Relaxed structures: Fm-3m Li2S(110) on R-3m SrZrN2(10-14)

3 cells of Li2S(110) on 3 of SrZrN2(10-14), with [1-1-2] along [20-2-1]; the film is strained by +3.1% and +2.1% in the plane and −0.9% along its normal. The learned potential PET-MAD placed the film on the substrate, for up to three pairs of terminations. DFT then relaxed up to 6 Å on each side of the interface, with the rest of the substrate held and the rest of the film rigid, and the same atoms of each slab alone.

The interface (54 Li, 60 N, 27 S, 30 Sr and 30 Zr atoms), relaxed in r2SCAN+rVV10:
201
Lattice="0 7.0762 0 -10.1092 0 0 0 0 53.76" pbc="T T F"
Sr -8.425 6.736 6.568
Sr -5.055 6.736 6.568
Sr -1.685 6.736 6.568
N -6.747 1.75 6.79
N -3.377 1.75 6.79
N -0.007 1.75 6.79
Zr -8.423 3.191 6.999
Zr -5.053 3.191 6.999
Zr -1.683 3.191 6.999
N -6.745 4.767 7.008
N -3.376 4.767 7.008
N -0.006 4.767 7.008
N -8.426 3.311 9.079
N -5.057 3.311 9.079
N -1.687 3.311 9.079
Sr -10.108 1.275 9.239
Sr -6.738 1.275 9.239
Sr -3.368 1.275 9.239
Zr -6.74 4.92 9.2
Zr -3.371 4.92 9.2
Zr -0.001 4.92 9.2
N -8.426 6.377 9.364
N -5.056 6.377 9.364
N -1.687 6.377 9.364
N -6.74 4.934 11.494
N -3.37 4.934 11.494
N 0 4.934 11.494
Sr -8.424 2.919 11.655
Sr -5.055 2.919 11.655
Sr -1.685 2.919 11.655
Zr -8.424 6.458 11.655
Zr -5.055 6.458 11.655
Zr -1.685 6.458 11.655
N -6.74 0.905 11.817
N -3.37 0.905 11.817
N 0 0.905 11.817
N -8.424 6.538 13.931
N -5.055 6.538 13.931
N -1.685 6.538 13.931
Zr -6.74 0.986 14.093
Zr -3.37 0.986 14.093
Zr 0 0.986 14.093
Sr -6.74 4.524 14.093
Sr -3.37 4.524 14.093
Sr 0 4.524 14.093
N -8.424 2.51 14.254
N -5.055 2.51 14.254
N -1.685 2.51 14.254
N -6.74 1.067 16.369
N -3.37 1.067 16.369
N 0 1.067 16.369
Zr -8.424 2.591 16.53
Zr -5.055 2.591 16.53
Zr -1.685 2.591 16.53
Sr -8.424 6.129 16.53
Sr -5.055 6.129 16.53
Sr -1.685 6.129 16.53
N -6.74 4.115 16.692
N -3.37 4.115 16.692
N 0 4.115 16.692
N -8.424 2.671 18.806
N -5.055 2.671 18.806
N -1.685 2.671 18.806
Sr -6.74 0.657 18.968
Sr -3.37 0.657 18.968
Sr 0 0.657 18.968
Zr -6.74 4.195 18.968
Zr -3.37 4.195 18.968
Zr 0 4.195 18.968
N -8.424 5.719 19.129
N -5.055 5.719 19.129
N -1.685 5.719 19.129
N -6.74 4.276 21.244
N -3.37 4.276 21.244
N 0 4.276 21.244
Sr -8.424 2.262 21.405
Sr -5.055 2.262 21.405
Sr -1.685 2.262 21.405
Zr -8.424 5.8 21.405
Zr -5.055 5.8 21.405
Zr -1.685 5.8 21.405
N -6.74 0.248 21.567
N -3.37 0.248 21.567
N 0 0.248 21.567
N -8.424 5.881 23.681
N -5.055 5.881 23.681
N -1.685 5.881 23.681
Zr -6.74 0.329 23.843
Zr -3.37 0.329 23.843
Zr 0 0.329 23.843
Sr -6.74 3.867 23.843
Sr -3.37 3.867 23.843
Sr 0 3.867 23.843
N -8.424 1.853 24.004
N -5.055 1.853 24.004
N -1.685 1.853 24.004
N -10.097 0.417 26.109
N -6.751 0.406 26.125
N -3.364 0.428 26.145
Zr -8.412 1.844 26.267
Zr -5.051 1.884 26.326
Zr -1.71 1.878 26.269
Sr -8.406 5.52 26.277
Sr -5.04 5.529 26.347
Sr -1.699 5.535 26.27
N -10.105 3.487 26.377
N -3.367 3.465 26.446
N -6.722 3.492 26.451
Zr -0.004 3.562 28.416
N -8.41 2.04 28.464
N -5.15 1.986 28.475
N -1.636 2.031 28.455
Zr -6.756 3.518 28.526
Zr -3.294 3.596 28.565
N -1.689 4.993 28.704
N -8.485 5.019 28.772
Sr -0.022 0.074 28.878
N -4.961 5.022 28.873
Sr -6.765 0.019 29.048
Sr -3.355 0.174 29.017
Li -8.845 4.982 30.742
Li -4.697 4.761 30.879
Li -1.001 2.434 31.511
S -3.454 2.302 31.559
S -0.014 0.085 31.768
S -6.803 4.729 31.796
Li -5.827 2.529 31.877
Li -2.319 0.296 32.189
Li -7.976 6.626 32.518
Li -2.654 3.588 33.501
S -6.793 1.205 33.647
S -0.118 3.55 33.572
Li -7.761 3.574 33.625
Li -0.826 5.81 33.617
S -3.387 5.933 33.631
Li -4.316 1.172 33.668
Li -9.412 1.338 33.681
Li -5.775 5.821 33.654
Li -7.638 0.018 35.638
Li -2.553 0.033 35.612
S -0.044 0.025 35.617
Li -5.955 2.415 35.624
S -3.44 2.391 35.598
Li -0.95 2.412 35.591
Li -9.336 4.736 35.613
S -6.803 4.748 35.621
Li -4.236 4.734 35.629
Li -9.322 1.213 37.601
S -6.797 1.21 37.601
Li -4.272 1.207 37.601
Li -7.641 3.566 37.601
Li -2.582 3.572 37.601
S -0.058 3.569 37.601
Li -5.952 5.93 37.601
S -3.427 5.928 37.601
Li -0.902 5.925 37.601
Li -7.641 0.028 39.584
Li -2.582 0.033 39.584
S -0.058 0.031 39.584
Li -5.952 2.392 39.584
S -3.427 2.39 39.584
Li -0.902 2.387 39.584
S -6.797 4.748 39.584
Li -4.272 4.745 39.584
Li -9.322 4.751 39.584
Li -9.322 1.213 41.566
S -6.797 1.21 41.567
Li -4.272 1.207 41.566
Li -7.641 3.566 41.566
Li -2.582 3.572 41.566
S -0.058 3.569 41.567
Li -5.952 5.93 41.566
S -3.427 5.928 41.567
Li -0.902 5.925 41.566
Li -7.648 0.024 43.539
Li -2.575 0.037 43.54
S -0.058 0.03 43.519
Li -5.945 2.396 43.54
S -3.428 2.389 43.519
Li -0.908 2.382 43.539
S -6.797 4.748 43.519
Li -4.278 4.741 43.539
Li -9.315 4.755 43.54
Li -9.334 1.202 45.507
Li -4.267 1.213 45.505
Li -7.637 3.572 45.505
Li -2.594 3.561 45.507
Li -5.964 5.92 45.507
Li -0.897 5.931 45.505
S -6.798 1.209 45.556
S -0.059 3.568 45.556
S -3.429 5.926 45.556
S -0.06 0.028 47.447
Li -2.483 0.167 47.38
Li -1.012 2.247 47.376
S -3.43 2.387 47.447
Li -5.852 2.526 47.38
Li -4.382 4.606 47.376
S -6.799 4.745 47.447
Li -9.222 4.884 47.38
Li -7.752 6.965 47.376

The strained slab of Fm-3m Li2S(110) alone (54 Li and 27 S atoms), relaxed in r2SCAN+rVV10:
81
Lattice="0 7.0762 0 -10.1092 0 0 0 0 28.8" pbc="T T F"
S -0.019 0.052 6.537
S -3.389 2.41 6.537
S -6.758 4.769 6.537
Li -2.442 0.19 6.603
Li -0.972 2.271 6.608
Li -5.812 2.549 6.603
Li -4.341 4.629 6.608
Li -9.182 4.908 6.603
Li -7.711 6.988 6.608
S -6.758 1.233 8.428
S -0.019 3.592 8.428
S -3.388 5.951 8.428
Li -9.29 1.227 8.478
Li -4.225 1.238 8.479
Li -7.595 3.597 8.479
Li -2.55 3.586 8.478
Li -5.92 5.944 8.478
Li -0.856 5.956 8.479
Li -7.608 0.045 10.445
Li -2.537 0.061 10.444
Li -5.907 2.42 10.444
Li -0.868 2.404 10.445
Li -9.277 4.778 10.444
Li -4.238 4.763 10.445
S -0.017 0.054 10.465
S -3.387 2.413 10.465
S -6.757 4.771 10.465
Li -9.282 1.236 12.417
S -6.757 1.234 12.418
Li -4.232 1.231 12.417
Li -7.601 3.59 12.417
Li -2.542 3.595 12.417
S -0.018 3.592 12.418
Li -0.862 5.948 12.417
Li -5.912 5.954 12.417
S -3.387 5.951 12.418
Li -7.601 0.051 14.4
Li -2.542 0.057 14.4
S -0.018 0.054 14.4
Li -5.912 2.416 14.4
S -3.387 2.413 14.4
Li -0.862 2.41 14.4
Li -9.282 4.774 14.4
S -6.757 4.772 14.4
Li -4.232 4.769 14.4
Li -9.282 1.236 16.383
S -6.757 1.234 16.383
Li -4.232 1.231 16.383
Li -7.601 3.59 16.383
Li -2.542 3.595 16.383
S -0.018 3.592 16.383
Li -0.862 5.948 16.383
Li -5.912 5.954 16.383
S -3.387 5.951 16.383
S -0.018 0.054 18.335
S -3.388 2.413 18.335
S -6.757 4.771 18.335
Li -7.608 0.047 18.355
Li -2.535 0.061 18.356
Li -5.905 2.42 18.356
Li -0.868 2.406 18.355
Li -9.275 4.778 18.356
Li -4.238 4.765 18.355
Li -9.294 1.226 20.323
Li -4.227 1.236 20.321
Li -7.597 3.595 20.321
Li -2.554 3.584 20.323
Li -5.924 5.943 20.323
Li -0.857 5.954 20.321
S -6.758 1.232 20.373
S -0.019 3.591 20.373
S -3.389 5.95 20.373
Li -2.443 0.19 22.197
Li -0.972 2.27 22.192
Li -5.812 2.549 22.197
Li -4.342 4.629 22.192
Li -9.182 4.908 22.197
Li -7.712 6.988 22.192
S -0.02 0.051 22.263
S -3.39 2.41 22.263
S -6.759 4.769 22.263
